Relaxed structures from a DFT study of an ordered alloy with C on 1 of 32 Si sites in Si (Fd-3m); neutral Si31C cell of symmetry I-43m, in tension along [111]

They can include metastable forms, forms that only their symmetry keeps from distorting, and reference structures, such as a clean host or a free molecule. Many lattices were held, and may come from another functional.

The crystal with its guest (Si31C), relaxed in RPBE with its tensile strain held at 7.5% and its other strains free:
{"group": "R3m", "cell": {"a": 15.201, "c": 10.102}, "sites": [["C", "3a", 0, 0, 0.9996], ["Si", "3a", 0, 0, 0.2125], ["Si", "9b", 0.0026, 0.5013, 0.2511], ["Si", "9b", 0.0721, 0.1441, 0.9282], ["Si", "9b", 0.081, 0.1621, 0.6754], ["Si", "9b", 0.1628, 0.0814, 0.3265], ["Si", "9b", 0.1643, 0.0822, 0.5774], ["Si", "9b", 0.1669, 0.3337, 0.3349], ["Si", "18c", 0.0834, 0.4138, 0.9139], ["Si", "18c", 0.0888, 0.4211, 0.6706]]}

The crystal with its guest (Si31C), relaxed in RPBE with its tensile strain held at 10% and its other strains free:
{"group": "R3m", "cell": {"a": 15.172, "c": 10.337}, "sites": [["C", "3a", 0, 0, 0.9987], ["Si", "3a", 0, 0, 0.2133], ["Si", "9b", 0.0026, 0.5013, 0.2508], ["Si", "9b", 0.0721, 0.1443, 0.9288], ["Si", "9b", 0.0811, 0.1622, 0.6751], ["Si", "9b", 0.1629, 0.0814, 0.3264], ["Si", "9b", 0.1644, 0.0822, 0.5774], ["Si", "9b", 0.1669, 0.3338, 0.3348], ["Si", "18c", 0.0833, 0.4137, 0.9134], ["Si", "18c", 0.0887, 0.4208, 0.6713]]}

The crystal with its guest (Si31C), relaxed in RPBE with its tensile strain held at 12.5% and its other strains free, with forces of up to 0.13 eV/Å left:
{"group": "R3m", "cell": {"a": 15.152, "c": 10.572}, "sites": [["C", "3a", 0, 0, 0.9969], ["Si", "3a", 0, 0, 0.2164], ["Si", "9b", 0.0027, 0.5013, 0.2506], ["Si", "9b", 0.0721, 0.1442, 0.93], ["Si", "9b", 0.0812, 0.1624, 0.6744], ["Si", "9b", 0.1633, 0.0817, 0.3261], ["Si", "9b", 0.1644, 0.0822, 0.5781], ["Si", "9b", 0.1669, 0.3338, 0.3339], ["Si", "18c", 0.0832, 0.4135, 0.913], ["Si", "18c", 0.0886, 0.4206, 0.6716]]}

The crystal with its guest (Si31C), relaxed in RPBE with its tensile strain held at 15% and its other strains free:
{"group": "R3m", "cell": {"a": 15.137, "c": 10.807}, "sites": [["C", "3a", 0, 0, 0.9366], ["Si", "3a", 0, 0, 0.3066], ["Si", "9b", 0.0015, 0.5008, 0.0034], ["Si", "9b", 0.0019, 0.501, 0.2452], ["Si", "9b", 0.0714, 0.1428, 0.9122], ["Si", "9b", 0.0834, 0.1668, 0.6698], ["Si", "9b", 0.1675, 0.0838, 0.5856], ["Si", "9b", 0.1736, 0.0868, 0.3453], ["Si", "18c", 0.0835, 0.4141, 0.9133], ["Si", "18c", 0.0911, 0.4232, 0.6655]]}

The crystal with its guest (Si31C), relaxed in RPBE with its tensile strain held at 13.75% and its other strains free:
{"group": "R3m", "cell": {"a": 15.141, "c": 10.689}, "sites": [["C", "3a", 0, 0, 0.944], ["Si", "3a", 0, 0, 0.2913], ["Si", "9b", 0.0013, 0.5007, 0.0031], ["Si", "9b", 0.0019, 0.501, 0.2455], ["Si", "9b", 0.0716, 0.1431, 0.9145], ["Si", "9b", 0.0831, 0.1662, 0.6705], ["Si", "9b", 0.1673, 0.0836, 0.5839], ["Si", "9b", 0.1724, 0.0862, 0.344], ["Si", "18c", 0.0836, 0.4138, 0.913], ["Si", "18c", 0.0908, 0.4227, 0.667]]}

The crystal with its guest (Si31C), relaxed in RPBE with its tensile strain held at 13.13% and its other strains free, with forces of up to 0.11 eV/Å left:
{"group": "R3m", "cell": {"a": 15.149, "c": 10.631}, "sites": [["C", "3a", 0, 0, 0.9947], ["Si", "3a", 0, 0, 0.218], ["Si", "9b", 0.0027, 0.5014, 0.2509], ["Si", "9b", 0.0721, 0.1442, 0.9303], ["Si", "9b", 0.0812, 0.1625, 0.6739], ["Si", "9b", 0.1634, 0.0817, 0.3261], ["Si", "9b", 0.1646, 0.0823, 0.5783], ["Si", "9b", 0.1669, 0.3337, 0.334], ["Si", "18c", 0.0832, 0.4136, 0.913], ["Si", "18c", 0.0886, 0.4205, 0.6715]]}

The crystal with its guest (Si31C), relaxed in RPBE with its tensile strain held at 13.44% and its other strains free, with forces of up to 0.12 eV/Å left:
{"group": "R3m", "cell": {"a": 15.146, "c": 10.66}, "sites": [["C", "3a", 0, 0, 0.9938], ["Si", "3a", 0, 0, 0.2199], ["Si", "9b", 0.0026, 0.5013, 0.2505], ["Si", "9b", 0.072, 0.1441, 0.9299], ["Si", "9b", 0.0813, 0.1626, 0.6736], ["Si", "9b", 0.1637, 0.0819, 0.3264], ["Si", "9b", 0.1646, 0.0823, 0.5785], ["Si", "9b", 0.1669, 0.3337, 0.3337], ["Si", "18c", 0.0831, 0.4134, 0.9131], ["Si", "18c", 0.0887, 0.4206, 0.6717]]}

The crystal with its guest (Si31C), relaxed in RPBE with its tensile strain held at 13.44% and its other strains free:
{"group": "R3m", "cell": {"a": 15.146, "c": 10.66}, "sites": [["C", "3a", 0, 0, 0.9446], ["Si", "3a", 0, 0, 0.288], ["Si", "9b", 0.0014, 0.5007, 0.0035], ["Si", "9b", 0.0019, 0.5009, 0.2461], ["Si", "9b", 0.0717, 0.1435, 0.9148], ["Si", "9b", 0.083, 0.1661, 0.6709], ["Si", "9b", 0.1673, 0.0836, 0.5842], ["Si", "9b", 0.1719, 0.0859, 0.3431], ["Si", "18c", 0.0836, 0.414, 0.9129], ["Si", "18c", 0.0905, 0.4226, 0.667]]}

The crystal with its guest (Si31C), relaxed in RPBE with its tensile strain held at 13.13% and its other strains free:
{"group": "R3m", "cell": {"a": 15.146, "c": 10.631}, "sites": [["C", "3a", 0, 0, 0.9465], ["Si", "3a", 0, 0, 0.2854], ["Si", "9b", 0.0013, 0.5007, 0.0034], ["Si", "9b", 0.0019, 0.501, 0.2462], ["Si", "9b", 0.0717, 0.1435, 0.9153], ["Si", "9b", 0.083, 0.166, 0.6711], ["Si", "9b", 0.1672, 0.0836, 0.5838], ["Si", "9b", 0.1717, 0.0859, 0.3426], ["Si", "18c", 0.0835, 0.4139, 0.9129], ["Si", "18c", 0.0905, 0.4225, 0.6673]]}

The crystal with its guest (Si31C), relaxed in RPBE with its tensile strain held at 12.81% and its other strains free:
{"group": "R3m", "cell": {"a": 15.151, "c": 10.601}, "sites": [["C", "3a", 0, 0, 0.9952], ["Si", "3a", 0, 0, 0.2175], ["Si", "9b", 0.0027, 0.5014, 0.2508], ["Si", "9b", 0.0721, 0.1442, 0.9302], ["Si", "9b", 0.0812, 0.1624, 0.6741], ["Si", "9b", 0.1634, 0.0817, 0.3261], ["Si", "9b", 0.1645, 0.0823, 0.5782], ["Si", "9b", 0.1669, 0.3337, 0.334], ["Si", "18c", 0.0832, 0.4136, 0.913], ["Si", "18c", 0.0886, 0.4205, 0.6715]]}

The crystal with its guest (Si31C), relaxed in RPBE with its tensile strain held at 12.81% and its other strains free:
{"group": "R3m", "cell": {"a": 15.151, "c": 10.601}, "sites": [["C", "3a", 0, 0, 0.949], ["Si", "3a", 0, 0, 0.2806], ["Si", "9b", 0.0013, 0.5006, 0.0033], ["Si", "9b", 0.002, 0.501, 0.2466], ["Si", "9b", 0.0718, 0.1436, 0.9159], ["Si", "9b", 0.0828, 0.1657, 0.6714], ["Si", "9b", 0.1671, 0.0835, 0.5835], ["Si", "9b", 0.1711, 0.0856, 0.3418], ["Si", "18c", 0.0835, 0.4139, 0.9129], ["Si", "18c", 0.0904, 0.4225, 0.6676]]}

The crystal with its guest (Si31C), relaxed in RPBE with its tensile strain held at 12.5% and its other strains free:
{"group": "R3m", "cell": {"a": 15.153, "c": 10.572}, "sites": [["C", "3a", 0, 0, 0.9519], ["Si", "3a", 0, 0, 0.2744], ["Si", "9b", 0.0012, 0.5006, 0.0033], ["Si", "9b", 0.0021, 0.501, 0.247], ["Si", "9b", 0.0718, 0.1436, 0.9168], ["Si", "9b", 0.0827, 0.1654, 0.6718], ["Si", "9b", 0.167, 0.0835, 0.5831], ["Si", "9b", 0.1704, 0.0852, 0.3409], ["Si", "18c", 0.0836, 0.4139, 0.9129], ["Si", "18c", 0.0903, 0.4224, 0.6679]]}

The crystal with its guest (Si31C), relaxed in RPBE with its tensile strain held at 8.75% and its other strains free:
{"group": "R3m", "cell": {"a": 15.187, "c": 10.219}, "sites": [["C", "3a", 0, 0, 0.9995], ["Si", "3a", 0, 0, 0.2137], ["Si", "9b", 0.0026, 0.5013, 0.2507], ["Si", "9b", 0.072, 0.1441, 0.9287], ["Si", "9b", 0.0811, 0.1621, 0.6754], ["Si", "9b", 0.163, 0.0815, 0.3265], ["Si", "9b", 0.1643, 0.0822, 0.5775], ["Si", "9b", 0.1669, 0.3337, 0.3345], ["Si", "18c", 0.0833, 0.4137, 0.9136], ["Si", "18c", 0.0888, 0.4209, 0.6709]]}

The crystal with its guest (Si31C), relaxed in RPBE with its tensile strain held at 11.25% and its other strains free, with forces of up to 0.12 eV/Å left:
{"group": "R3m", "cell": {"a": 15.162, "c": 10.454}, "sites": [["C", "3a", 0, 0, 0.9986], ["Si", "3a", 0, 0, 0.2151], ["Si", "9b", 0.0028, 0.5014, 0.2504], ["Si", "9b", 0.0721, 0.1442, 0.9298], ["Si", "9b", 0.0811, 0.1622, 0.6751], ["Si", "9b", 0.1632, 0.0816, 0.3261], ["Si", "9b", 0.1643, 0.0821, 0.5778], ["Si", "9b", 0.1669, 0.3338, 0.3341], ["Si", "18c", 0.0832, 0.4136, 0.9131], ["Si", "18c", 0.0887, 0.4206, 0.6713]]}

The crystal with its guest (Si31C), relaxed in RPBE with its tensile strain held at 11.87% and its other strains free, with forces of up to 0.10 eV/Å left:
{"group": "R3m", "cell": {"a": 15.156, "c": 10.513}, "sites": [["C", "3a", 0, 0, 0.9975], ["Si", "3a", 0, 0, 0.2163], ["Si", "9b", 0.0028, 0.5014, 0.2504], ["Si", "9b", 0.0721, 0.1442, 0.93], ["Si", "9b", 0.0811, 0.1623, 0.675], ["Si", "9b", 0.1634, 0.0817, 0.3261], ["Si", "9b", 0.1643, 0.0821, 0.5778], ["Si", "9b", 0.1669, 0.3339, 0.334], ["Si", "18c", 0.0832, 0.4136, 0.913], ["Si", "18c", 0.0887, 0.4205, 0.6714]]}

The crystal with its guest (Si31C), relaxed in RPBE with its tensile strain held at 12.18% and its other strains free:
{"group": "R3m", "cell": {"a": 15.154, "c": 10.542}, "sites": [["C", "3a", 0, 0, 0.9926], ["Si", "3a", 0, 0, 0.2211], ["Si", "9b", 0.0027, 0.5013, 0.2503], ["Si", "9b", 0.072, 0.1441, 0.9285], ["Si", "9b", 0.0813, 0.1626, 0.6744], ["Si", "9b", 0.1639, 0.082, 0.3278], ["Si", "9b", 0.1646, 0.0823, 0.5783], ["Si", "9b", 0.1668, 0.3337, 0.3343], ["Si", "18c", 0.0832, 0.4136, 0.913], ["Si", "18c", 0.0888, 0.4207, 0.6712]]}
